Relaxed structures from a DFT study of Fe on Al's site at the antiphase boundary on (110) in AlAs (F-43m)

They can include metastable forms and reference structures, such as a clean host or a free molecule. Learned potentials proposed many of the starting structures, and made any amorphous part.

A guest at one site (Al107As108Fe, net moment 5 μB), relaxed in r2SCAN:
216
Lattice="0 11.3577 0 -12.0466 0 0 0 0 36.3408" pbc="T T T"
Fe -10.039 3.051 0.905
Al -6.028 3.057 0.905
Al -2.004 3.057 0.905
As -12.031 4.461 0.89
As -8.048 4.462 0.89
As -4.016 4.474 0.89
Al -10.04 8.735 0.905
Al -6.025 8.736 0.905
Al -2.007 8.736 0.905
As -8.033 10.154 0.89
As -4.016 10.153 0.89
As 0.001 10.155 0.89
Al -12.044 0.223 2.887
Al -8.034 0.222 2.887
Al -4.016 0.22 2.888
As -10.039 1.645 2.914
As -6.025 1.636 2.924
As -2.008 1.636 2.924
Al -12.045 5.894 2.885
Al -8.033 5.894 2.885
Al -4.016 5.897 2.887
As -10.039 7.313 2.923
As -6.024 7.314 2.923
As -2.008 7.314 2.923
Al -10.039 3.076 4.924
Al -6.024 3.078 4.928
Al -2.008 3.078 4.928
As -8.032 4.482 4.88
As -4.016 4.483 4.881
As 0 4.482 4.88
Al -10.039 8.756 4.927
Al -6.024 8.756 4.928
Al -2.008 8.756 4.928
As -8.032 10.162 4.882
As -4.016 10.161 4.88
As 0 10.162 4.881
As -10.039 1.542 6.892
As -6.023 1.544 6.892
As -2.009 1.544 6.892
As -10.039 7.222 6.891
As -6.024 7.223 6.892
As -2.008 7.223 6.892
Al -8.031 0.084 6.983
Al -4.016 0.083 6.983
Al -0.001 0.084 6.983
Al -8.032 5.762 6.983
Al -4.016 5.763 6.983
Al 0 5.762 6.983
Al -8.032 4.175 8.965
Al -4.016 4.175 8.965
Al 0 4.175 8.965
Al -8.032 9.853 8.965
Al -4.016 9.854 8.965
Al 0 9.854 8.965
As -10.039 2.715 9.057
As -6.024 2.715 9.056
As -2.008 2.715 9.056
As -10.039 8.394 9.056
As -6.024 8.394 9.056
As -2.008 8.394 9.056
Al -10.039 1.182 11.02
Al -6.024 1.182 11.02
Al -2.008 1.182 11.02
Al -10.039 6.86 11.02
Al -6.024 6.86 11.02
Al -2.008 6.86 11.02
As -8.032 5.455 11.068
As -4.016 5.455 11.068
As 0 5.455 11.068
As -8.032 11.134 11.068
As -4.016 11.134 11.068
As 0 11.134 11.068
As -10.039 2.623 13.025
As -6.024 2.623 13.025
As -2.008 2.623 13.025
As -10.039 8.302 13.025
As -6.024 8.302 13.025
As -2.008 8.302 13.025
Al -8.032 4.04 13.061
Al -4.016 4.04 13.061
Al 0 4.04 13.061
Al -8.032 9.719 13.061
Al -4.016 9.719 13.061
Al 0 9.719 13.06
Al -10.039 1.203 15.045
Al -6.024 1.203 15.044
Al -2.008 1.203 15.044
Al -10.039 6.882 15.044
Al -6.024 6.882 15.044
Al -2.008 6.882 15.044
As -8.032 5.463 15.06
As -4.016 5.463 15.059
As 0 5.463 15.06
As -8.031 11.142 15.059
As -4.016 11.142 15.059
As 0 11.142 15.059
As -10.039 2.622 17.06
As -6.024 2.622 17.06
As -2.008 2.622 17.06
Al -8.032 4.042 17.06
Al -4.016 4.042 17.06
Al 0 4.042 17.06
As -10.039 8.301 17.06
As -6.024 8.301 17.06
As -2.008 8.301 17.06
Al -8.032 9.721 17.06
Al -4.016 9.721 17.06
Al 0 9.721 17.06
Al -10.039 1.202 19.076
Al -6.024 1.202 19.075
Al -2.008 1.202 19.075
As -8.032 5.463 19.06
As -4.016 5.463 19.06
As 0 5.463 19.06
Al -10.039 6.881 19.075
Al -6.024 6.881 19.075
Al -2.008 6.881 19.075
As -8.031 11.141 19.06
As -4.016 11.142 19.06
As 0 11.141 19.06
As -10.039 2.623 21.095
As -6.024 2.623 21.095
As -2.008 2.623 21.095
Al -8.032 4.04 21.059
Al -4.016 4.04 21.059
Al 0 4.04 21.059
As -10.039 8.301 21.095
As -6.024 8.301 21.095
As -2.008 8.301 21.095
Al -8.032 9.718 21.059
Al -4.016 9.718 21.059
Al 0 9.719 21.059
Al -10.039 1.181 23.1
Al -6.024 1.181 23.1
Al -2.008 1.181 23.1
As -8.032 5.455 23.052
As -4.016 5.455 23.052
As 0 5.455 23.052
Al -10.039 6.86 23.1
Al -6.024 6.86 23.1
Al -2.008 6.86 23.1
As -8.031 11.133 23.052
As -4.016 11.133 23.052
As 0 11.134 23.052
As -10.039 2.715 25.064
As -6.024 2.715 25.064
As -2.008 2.715 25.064
As -10.039 8.394 25.064
As -6.024 8.394 25.064
As -2.008 8.394 25.064
Al -8.032 4.175 25.155
Al -4.016 4.175 25.155
Al 0 4.175 25.155
Al -8.032 9.854 25.155
Al -4.016 9.854 25.155
Al 0 9.854 25.155
Al -8.031 0.084 27.137
Al -4.016 0.084 27.137
Al 0 0.084 27.137
Al -8.031 5.762 27.137
Al -4.016 5.762 27.137
Al 0 5.762 27.137
As -10.039 1.544 27.228
As -6.024 1.544 27.228
As -2.008 1.544 27.228
As -10.039 7.222 27.228
As -6.024 7.222 27.228
As -2.008 7.222 27.228
Al -10.039 3.078 29.192
Al -6.024 3.078 29.192
Al -2.008 3.078 29.192
As -8.031 4.483 29.24
As -4.016 4.483 29.24
As 0 4.483 29.24
Al -10.039 8.756 29.192
Al -6.024 8.756 29.192
Al -2.008 8.756 29.192
As -8.032 10.161 29.24
As -4.016 10.161 29.24
As 0 10.161 29.24
Al -8.031 0.219 31.233
Al -4.016 0.218 31.232
Al 0 0.219 31.233
As -10.039 1.636 31.196
As -6.023 1.636 31.197
As -2.008 1.636 31.197
Al -8.031 5.897 31.234
Al -4.016 5.898 31.233
Al 0 5.897 31.234
As -10.039 7.315 31.197
As -6.024 7.315 31.197
As -2.008 7.315 31.197
Al -10.039 3.055 33.219
Al -6.024 3.056 33.216
Al -2.008 3.056 33.216
As -8.032 4.474 33.232
As -4.016 4.475 33.231
As 0 4.474 33.232
Al -10.039 8.735 33.217
Al -6.024 8.735 33.216
Al -2.008 8.735 33.217
As -8.032 10.154 33.231
As -4.016 10.153 33.232
As 0 10.154 33.231
Al -12.044 0.22 35.232
Al -8.035 0.22 35.232
Al -4.016 0.217 35.232
As -10.039 1.647 35.242
As -6.024 1.637 35.231
As -2.007 1.637 35.231
Al -12.045 5.891 35.235
Al -8.033 5.891 35.235
Al -4.016 5.895 35.232
As -10.039 7.315 35.232
As -6.024 7.315 35.232
As -2.008 7.315 35.232

A guest at one site (Al107As108Fe, net moment 3 μB), relaxed in r2SCAN:
216
Lattice="0 11.3577 0 -12.0466 0 0 0 0 36.3408" pbc="T T T"
Al -10.044 3.024 0.931
Al -6.023 3.029 0.91
Al -2.003 3.023 0.931
As -8.033 4.443 0.898
As -4.013 4.443 0.898
As 0 4.447 0.901
Al -10.041 8.712 0.916
Al -6.023 8.71 0.917
Al -2.006 8.712 0.916
As -8.031 10.13 0.9
As -4.016 10.13 0.9
As 0 10.135 0.943
Al -8.033 0.199 2.897
Al -4.014 0.199 2.897
As -6.024 1.614 2.931
Al -8.031 5.865 2.894
Al -4.016 5.865 2.894
Al 0 5.861 2.904
As -10.036 7.276 2.92
As -6.024 7.287 2.937
As -2.011 7.276 2.92
Al 0 0.174 2.979
As -10.046 1.604 2.959
As -2.001 1.605 2.959
Al -6.024 3.07 4.927
As 0 4.441 4.897
As -8.04 4.456 4.891
As -4.008 4.456 4.89
Al -10.021 8.712 4.921
Al -2.026 8.713 4.921
Al -6.023 8.755 4.927
As -8.035 10.149 4.89
As -4.012 10.15 4.89
Al -10.039 3.027 4.981
Al -2.008 3.028 4.981
As 0 10.063 4.981
Fe 0 0.186 6.851
As -6.024 1.555 6.891
As -10.027 7.186 6.877
As -6.024 7.227 6.887
As -2.02 7.187 6.877
Al -8.019 0.092 6.983
Al -4.028 0.093 6.983
As -10.052 1.501 6.971
As -1.995 1.502 6.971
Al -8.011 5.749 6.982
Al -4.036 5.749 6.982
Al 0 5.743 6.981
Al -0.001 9.899 8.833
Al -8.012 4.194 8.974
Al -4.035 4.194 8.974
Al 0 4.18 8.973
As -10.047 8.434 8.989
As -2.001 8.434 8.989
Al -8.012 9.868 8.953
Al -4.036 9.868 8.953
As -6.024 2.715 9.06
As -10.017 2.757 9.077
As -2.03 2.756 9.077
As -6.024 8.391 9.055
Al -10.026 1.218 11.009
Al -6.024 1.188 11.017
Al -2.021 1.218 11.009
Al -10.051 6.909 10.993
Al -6.024 6.883 11.027
Al -1.997 6.908 10.993
As 0 11.178 10.952
As -8.04 5.498 11.06
As -4.008 5.498 11.06
As 0 5.492 11.056
As -8.035 11.146 11.061
As -4.013 11.146 11.061
As -10.043 2.646 13.021
As -2.005 2.646 13.021
As -6.024 2.654 13.008
Al -8.038 4.069 13.047
Al -4.01 4.069 13.047
Al -0.001 4.07 13.049
As -10.043 8.334 13.005
As -6.024 8.328 13.027
As -2.005 8.334 13.004
Al -0.001 9.753 12.986
Al -8.031 9.744 13.056
Al -4.017 9.743 13.056
Al -10.04 1.225 15.036
Al -6.024 1.232 15.032
Al -2.007 1.225 15.036
As -8.035 5.486 15.05
As -4.012 5.486 15.05
Al -10.043 6.907 15.028
Al -6.024 6.901 15.04
Al -2.004 6.907 15.028
As 0 11.161 15.009
As 0 5.484 15.052
As -8.03 11.167 15.053
As -4.017 11.167 15.053
As -10.039 8.321 17.046
As -2.008 8.321 17.046
Al 0 9.741 17.025
As -10.041 2.638 17.055
As -6.024 2.643 17.052
As -2.007 2.638 17.055
Al -8.034 4.062 17.05
Al -4.013 4.062 17.05
Al 0 4.061 17.053
As -6.024 8.318 17.056
Al -8.03 9.741 17.052
Al -4.017 9.741 17.052
As 0 11.152 19.038
Al -10.04 1.216 19.069
Al -6.024 1.218 19.068
Al -2.007 1.216 19.069
As -8.033 5.477 19.054
As -4.014 5.477 19.054
As 0 5.478 19.055
Al -10.04 6.898 19.065
Al -6.024 6.895 19.071
Al -2.007 6.898 19.065
As -8.031 11.156 19.056
As -4.016 11.156 19.056
Al 0 9.729 21.045
As -10.04 2.631 21.091
As -6.024 2.633 21.091
As -2.007 2.631 21.091
Al -8.033 4.05 21.053
Al -4.015 4.05 21.053
Al 0 4.05 21.054
As -10.039 8.312 21.088
As -6.024 8.31 21.093
As -2.008 8.312 21.088
Al -8.031 9.729 21.054
Al -4.016 9.729 21.055
As -8.032 5.459 23.05
As -4.015 5.459 23.05
As 0 11.137 23.045
Al -10.04 1.186 23.097
Al -6.024 1.187 23.097
Al -2.007 1.186 23.097
As 0 5.46 23.05
Al -10.04 6.866 23.095
Al -6.024 6.864 23.098
Al -2.008 6.866 23.095
As -8.031 11.139 23.051
As -4.016 11.139 23.051
As -10.04 2.714 25.065
As -6.023 2.716 25.063
As -2.007 2.714 25.065
As -10.039 8.394 25.063
As -6.023 8.393 25.065
As -2.008 8.394 25.063
Al -8.032 4.176 25.154
Al -4.015 4.176 25.154
Al 0 4.176 25.154
Al -8.031 9.855 25.154
Al -4.016 9.855 25.154
Al 0 9.856 25.152
Al -8.031 0.08 27.139
Al -4.016 0.08 27.139
Al 0 0.079 27.141
Al -8.032 5.758 27.139
Al -4.015 5.758 27.139
Al 0 5.758 27.139
As -10.039 1.54 27.23
As -6.023 1.541 27.228
As -2.008 1.54 27.23
As -10.039 7.22 27.228
As -6.023 7.218 27.229
As -2.007 7.22 27.228
Al -10.039 3.068 29.199
Al -6.023 3.07 29.196
Al -2.007 3.068 29.199
As -8.032 4.475 29.242
As -4.015 4.475 29.242
As 0 4.474 29.243
Al -10.04 8.748 29.196
Al -6.023 8.747 29.197
Al -2.007 8.748 29.196
As -8.031 10.154 29.242
As -4.016 10.154 29.242
As 0 10.155 29.248
Al -8.031 0.205 31.239
Al -4.016 0.206 31.239
Al 0 0.205 31.249
As -10.039 1.623 31.205
As -6.023 1.624 31.2
As -2.008 1.623 31.205
Al -8.032 5.884 31.24
Al -4.014 5.884 31.24
Al 0 5.884 31.24
As -10.04 7.303 31.201
As -6.023 7.301 31.201
As -2.007 7.303 31.201
Al -10.04 3.037 33.23
Al -6.023 3.04 33.223
Al -2.007 3.037 33.23
As -8.033 4.458 33.238
As -4.014 4.458 33.238
As 0 4.457 33.239
Al -10.04 8.718 33.224
Al -6.023 8.716 33.225
Al -2.006 8.718 33.224
As -8.031 10.135 33.236
As -4.015 10.136 33.236
As 0 10.139 33.254
Al -8.031 0.193 35.24
Al -4.015 0.193 35.24
As -10.039 1.615 35.248
As -6.023 1.613 35.234
As -2.007 1.615 35.248
Al -8.034 5.873 35.243
Al -4.013 5.872 35.243
Al 0 5.873 35.243
As -10.041 7.297 35.239
As -6.023 7.292 35.241
As -2.006 7.297 35.238
Al 0 0.194 35.268

A guest at one site (Al107As108Fe, net moment 5 μB), relaxed in r2SCAN:
216
Lattice="0 11.3577 0 -12.0466 0 0 0 0 36.3408" pbc="T T T"
Al -10.039 3.051 0.91
Al -6.024 3.055 0.907
Al -2.008 3.055 0.907
As -8.032 4.472 0.893
As -4.016 4.473 0.891
As 0.001 4.472 0.893
Al -10.039 8.733 0.907
Al -6.024 8.733 0.905
Al -2.008 8.733 0.905
As -8.032 10.151 0.891
As -4.016 10.151 0.891
As 0 10.151 0.891
Al -12.039 0.224 2.887
Al -8.039 0.223 2.887
Al -4.016 0.219 2.888
As -10.039 1.649 2.939
As -6.025 1.633 2.925
As -2.007 1.634 2.926
Al -12.044 5.891 2.895
Al -8.034 5.891 2.895
Al -4.016 5.897 2.889
As -10.039 7.312 2.927
As -6.025 7.312 2.925
As -2.006 7.312 2.925
Fe -10.039 3.061 4.937
Al -6.029 3.079 4.927
Al -2.003 3.08 4.928
As -12.029 4.462 4.879
As -8.05 4.462 4.879
As -4.016 4.479 4.88
Al -10.04 8.756 4.929
Al -6.026 8.757 4.926
Al -2.006 8.757 4.927
As -12.045 10.164 4.883
As -8.034 10.164 4.883
As -4.016 10.16 4.881
As -6.025 1.545 6.894
As -2.007 1.545 6.894
As -10.039 1.555 6.907
As -10.039 7.217 6.887
As -6.025 7.219 6.888
As -2.006 7.219 6.888
Al -12.043 0.091 6.98
Al -8.035 0.09 6.98
Al -4.016 0.085 6.982
Al -12.045 5.753 6.974
Al -8.033 5.753 6.974
Al -4.016 5.761 6.98
Al -8.033 4.174 8.965
Al -4.016 4.177 8.963
Al 0 4.174 8.965
As -10.04 8.393 9.048
Al -8.033 9.852 8.966
Al -4.017 9.856 8.962
Al 0 9.852 8.966
As -10.039 2.713 9.068
As -6.024 2.716 9.057
As -2.009 2.716 9.057
As -6.024 8.394 9.051
As -2.009 8.394 9.051
Al -10.04 1.184 11.03
Al -6.022 1.183 11.019
Al -2.01 1.183 11.019
Al -10.04 6.863 11.018
Al -6.024 6.863 11.018
Al -2.008 6.863 11.018
As -8.032 5.458 11.066
As -4.016 5.458 11.066
As -0.001 5.458 11.066
As -8.032 11.137 11.065
As -4.016 11.133 11.067
As -0.001 11.137 11.065
As -10.04 2.626 13.031
As -6.024 2.625 13.024
As -2.009 2.625 13.024
As -10.04 8.304 13.023
As -6.024 8.304 13.024
As -2.009 8.304 13.024
Al -8.032 4.043 13.06
Al -4.016 4.043 13.059
Al -0.001 4.043 13.06
Al -8.032 9.72 13.059
Al -4.016 9.72 13.06
Al -0.001 9.72 13.059
Al -10.04 1.204 15.048
Al -6.024 1.205 15.044
Al -2.009 1.205 15.044
Al -10.04 6.883 15.044
Al -6.024 6.883 15.044
Al -2.009 6.883 15.044
As -8.032 5.465 15.059
As -4.016 5.464 15.058
As -0.001 5.465 15.059
As -8.032 11.143 15.058
As -4.016 11.143 15.059
As -0.001 11.143 15.058
As -10.04 2.623 17.062
As -6.024 2.623 17.059
As -2.009 2.623 17.059
Al -8.032 4.044 17.06
Al -4.016 4.044 17.059
Al -0.001 4.044 17.06
As -10.04 8.302 17.059
As -6.024 8.302 17.059
As -2.009 8.302 17.059
Al -8.032 9.722 17.059
Al -4.016 9.723 17.06
Al -0.001 9.722 17.059
Al -10.04 1.203 19.077
Al -6.024 1.203 19.075
Al -2.009 1.203 19.075
As -8.032 5.464 19.06
As -4.016 5.463 19.06
As -0.001 5.464 19.06
Al -10.04 6.882 19.075
Al -6.024 6.882 19.075
Al -2.009 6.882 19.075
As -8.032 11.142 19.06
As -4.016 11.143 19.06
As -0.001 11.142 19.06
As -10.04 2.623 21.095
As -6.024 2.623 21.095
As -2.009 2.623 21.095
Al -8.032 4.04 21.059
Al -4.016 4.04 21.059
Al -0.001 4.04 21.059
As -10.04 8.302 21.094
As -6.024 8.302 21.095
As -2.009 8.302 21.095
Al -8.032 9.719 21.059
Al -4.016 9.719 21.059
Al -0.001 9.719 21.059
Al -10.04 1.181 23.1
Al -6.024 1.181 23.1
Al -2.009 1.181 23.1
As -8.032 5.455 23.052
As -4.016 5.455 23.051
As -0.001 5.455 23.052
Al -10.04 6.86 23.1
Al -6.024 6.86 23.1
Al -2.009 6.86 23.1
As -8.032 11.133 23.051
As -4.016 11.134 23.051
As -0.001 11.133 23.051
As -10.04 2.714 25.063
As -6.024 2.714 25.063
As -2.009 2.714 25.063
As -10.04 8.393 25.063
As -6.024 8.393 25.063
As -2.009 8.393 25.063
Al -8.032 4.175 25.155
Al -4.016 4.174 25.155
Al -0.001 4.175 25.155
Al -8.032 9.853 25.155
Al -4.016 9.853 25.155
Al -0.001 9.853 25.155
Al -8.032 0.083 27.137
Al -4.016 0.083 27.137
Al -0.001 0.083 27.137
Al -8.032 5.762 27.137
Al -4.016 5.762 27.137
Al -0.001 5.762 27.137
As -10.04 1.543 27.228
As -6.024 1.543 27.228
As -2.008 1.543 27.228
As -10.04 7.222 27.228
As -6.024 7.222 27.228
As -2.009 7.222 27.228
Al -10.04 3.077 29.191
Al -6.024 3.077 29.192
Al -2.008 3.077 29.192
As -8.032 4.482 29.24
As -4.016 4.482 29.239
As -0.001 4.482 29.24
Al -10.04 8.755 29.192
Al -6.024 8.756 29.192
Al -2.008 8.756 29.192
As -8.032 10.161 29.239
As -4.016 10.161 29.24
As -0.001 10.161 29.239
Al -8.032 0.218 31.233
Al -4.016 0.218 31.233
Al 0 0.218 31.233
As -10.039 1.635 31.196
As -6.024 1.635 31.196
As -2.008 1.635 31.196
Al -8.032 5.897 31.233
Al -4.016 5.896 31.233
Al -0.001 5.897 31.233
As -10.039 7.314 31.197
As -6.024 7.314 31.196
As -2.008 7.314 31.196
Al -10.039 3.055 33.215
Al -6.024 3.055 33.217
Al -2.008 3.055 33.217
As -8.032 4.473 33.232
As -4.016 4.473 33.231
As -0.001 4.473 33.232
Al -10.039 8.733 33.217
Al -6.024 8.734 33.216
Al -2.008 8.734 33.216
As -8.032 10.152 33.231
As -4.016 10.152 33.231
As 0 10.152 33.231
Al -8.032 0.215 35.232
Al -4.016 0.215 35.232
Al 0 0.215 35.232
As -10.039 1.636 35.23
As -6.024 1.635 35.232
As -2.008 1.635 35.232
Al -8.032 5.892 35.234
Al -4.016 5.893 35.232
Al 0 5.892 35.234
As -10.039 7.314 35.232
As -6.024 7.314 35.231
As -2.008 7.314 35.231

A guest at one site (Al107As108Fe, net moment 5 μB), relaxed in r2SCAN:
216
Lattice="0 11.3577 0 -12.0466 0 0 0 0 36.3408" pbc="T T T"
Al -10.04 3.05 0.911
Al -6.023 3.055 0.905
Al -2.006 3.05 0.911
As -8.032 4.473 0.89
As -4.015 4.473 0.891
As 0 4.471 0.892
Al -10.042 8.737 0.907
Al -6.023 8.737 0.905
Al -2.004 8.738 0.908
As -8.032 10.153 0.891
As -4.014 10.153 0.891
As 0 10.16 0.913
Al -8.035 0.221 2.888
Al -4.012 0.222 2.888
Fe 0 0.227 2.892
As -10.05 1.626 2.927
As -6.024 1.635 2.924
As -1.997 1.626 2.927
Al -8.031 5.897 2.887
Al -4.016 5.898 2.886
Al 0 5.896 2.888
As -10.04 7.313 2.924
As -6.024 7.315 2.924
As -2.007 7.313 2.924
Al -10.037 3.075 4.922
Al -6.023 3.077 4.926
Al -2.009 3.075 4.922
As -8.03 4.484 4.881
As -4.017 4.484 4.88
As 0 4.479 4.879
Al -10.039 8.756 4.926
Al -6.023 8.758 4.927
Al -2.007 8.757 4.926
As -8.032 10.161 4.88
As -4.015 10.162 4.879
As 0 10.164 4.868
As -10.038 1.543 6.89
As -6.024 1.544 6.89
As -2.009 1.543 6.89
As -10.039 7.219 6.891
As -6.023 7.224 6.891
As -2.008 7.22 6.89
Al -8.031 0.083 6.981
Al -4.017 0.083 6.981
Al 0 0.086 6.968
Al -8.029 5.762 6.982
Al -4.018 5.762 6.982
Al -0.001 5.76 6.98
Al -8.031 4.175 8.964
Al -4.015 4.175 8.964
Al 0 4.175 8.963
Al 0 9.847 8.959
Al -8.029 9.855 8.963
Al -4.017 9.855 8.963
As -10.039 2.715 9.055
As -6.023 2.715 9.055
As -2.008 2.715 9.055
As -10.037 8.394 9.051
As -6.023 8.394 9.057
As -2.01 8.394 9.051
Al -10.038 1.182 11.017
Al -6.023 1.182 11.018
Al -2.009 1.182 11.017
Al -10.04 6.862 11.018
Al -6.023 6.861 11.019
Al -2.007 6.862 11.018
As -8.032 5.456 11.066
As -4.015 5.456 11.066
As 0 5.456 11.066
As -8.031 11.134 11.067
As -4.016 11.134 11.067
As 0 11.135 11.058
As -10.039 2.623 13.023
As -6.023 2.624 13.023
As -2.007 2.623 13.023
As -10.039 8.303 13.023
As -6.023 8.302 13.024
As -2.008 8.303 13.023
Al -8.032 4.041 13.059
Al -4.015 4.041 13.059
Al 0 4.041 13.059
Al -8.031 9.72 13.06
Al -4.016 9.719 13.06
Al 0 9.72 13.055
Al -10.039 1.203 15.043
Al -6.023 1.203 15.043
Al -2.008 1.203 15.043
Al -10.039 6.882 15.043
Al -6.023 6.881 15.044
Al -2.007 6.882 15.043
As -8.031 5.463 15.058
As -4.015 5.463 15.058
As 0 5.463 15.058
As -8.031 11.142 15.059
As -4.016 11.142 15.058
As 0 11.142 15.055
As -10.039 2.622 17.059
As -6.023 2.622 17.059
As -2.008 2.622 17.059
Al -8.031 4.043 17.059
Al -4.015 4.043 17.059
Al 0 4.043 17.059
As -10.039 8.301 17.059
As -6.023 8.3 17.059
As -2.008 8.301 17.058
Al -8.031 9.722 17.059
Al -4.016 9.722 17.059
Al 0 9.722 17.057
Al -10.039 1.202 19.075
Al -6.023 1.202 19.075
Al -2.008 1.202 19.075
As -8.031 5.463 19.059
As -4.015 5.463 19.059
As 0 5.463 19.059
Al -10.039 6.881 19.075
Al -6.023 6.881 19.075
Al -2.008 6.881 19.075
As -8.031 11.141 19.06
As -4.015 11.141 19.06
As 0 11.141 19.058
As -10.039 2.622 21.094
As -6.023 2.622 21.094
As -2.008 2.622 21.094
Al -8.031 4.039 21.059
Al -4.015 4.04 21.059
Al 0 4.04 21.059
As -10.039 8.301 21.094
As -6.023 8.301 21.094
As -2.008 8.301 21.094
Al -8.031 9.718 21.059
Al -4.015 9.718 21.059
Al 0 9.718 21.058
Al -10.039 1.181 23.1
Al -6.023 1.181 23.1
Al -2.008 1.181 23.1
As -8.031 5.454 23.051
As -4.015 5.454 23.051
As 0 5.454 23.051
Al -10.039 6.86 23.1
Al -6.023 6.859 23.1
Al -2.008 6.86 23.1
As -8.031 11.133 23.051
As -4.015 11.133 23.051
As 0 11.133 23.051
As -10.039 2.714 25.064
As -6.023 2.714 25.063
As -2.008 2.714 25.064
As -10.039 8.393 25.064
As -6.023 8.393 25.063
As -2.008 8.393 25.064
Al -8.031 4.174 25.155
Al -4.015 4.174 25.155
Al 0 4.174 25.155
Al -8.031 9.853 25.155
Al -4.016 9.853 25.155
Al 0 9.853 25.155
Al -8.031 0.083 27.137
Al -4.015 0.083 27.137
Al 0 0.083 27.138
Al -8.031 5.762 27.137
Al -4.015 5.762 27.137
Al 0 5.762 27.137
As -10.039 1.543 27.229
As -6.023 1.543 27.228
As -2.008 1.543 27.229
As -10.039 7.222 27.228
As -6.023 7.222 27.228
As -2.008 7.222 27.228
Al -10.039 3.077 29.193
Al -6.023 3.077 29.192
Al -2.008 3.077 29.193
As -8.031 4.482 29.24
As -4.015 4.482 29.24
As 0 4.482 29.24
Al -10.039 8.755 29.193
Al -6.023 8.755 29.192
Al -2.008 8.756 29.193
As -8.031 10.161 29.24
As -4.015 10.161 29.24
As 0 10.161 29.241
Al -8.031 0.218 31.233
Al -4.015 0.218 31.233
Al 0 0.218 31.235
As -10.039 1.635 31.198
As -6.023 1.635 31.197
As -2.008 1.635 31.198
Al -8.031 5.897 31.233
Al -4.015 5.897 31.233
Al 0 5.896 31.234
As -10.039 7.314 31.198
As -6.023 7.313 31.197
As -2.007 7.314 31.198
Al -10.039 3.054 33.219
Al -6.023 3.055 33.217
Al -2.007 3.054 33.219
As -8.031 4.473 33.231
As -4.015 4.473 33.231
As 0 4.473 33.233
Al -10.04 8.734 33.218
Al -6.023 8.734 33.216
Al -2.007 8.734 33.218
As -8.031 10.152 33.232
As -4.015 10.152 33.232
As 0 10.153 33.235
Al -8.032 0.215 35.232
Al -4.015 0.215 35.232
Al 0 0.212 35.243
As -10.04 1.635 35.234
As -6.023 1.636 35.231
As -2.007 1.635 35.234
Al -8.031 5.894 35.231
Al -4.015 5.894 35.232
Al 0 5.893 35.234
As -10.039 7.314 35.232
As -6.023 7.315 35.232
As -2.008 7.315 35.233
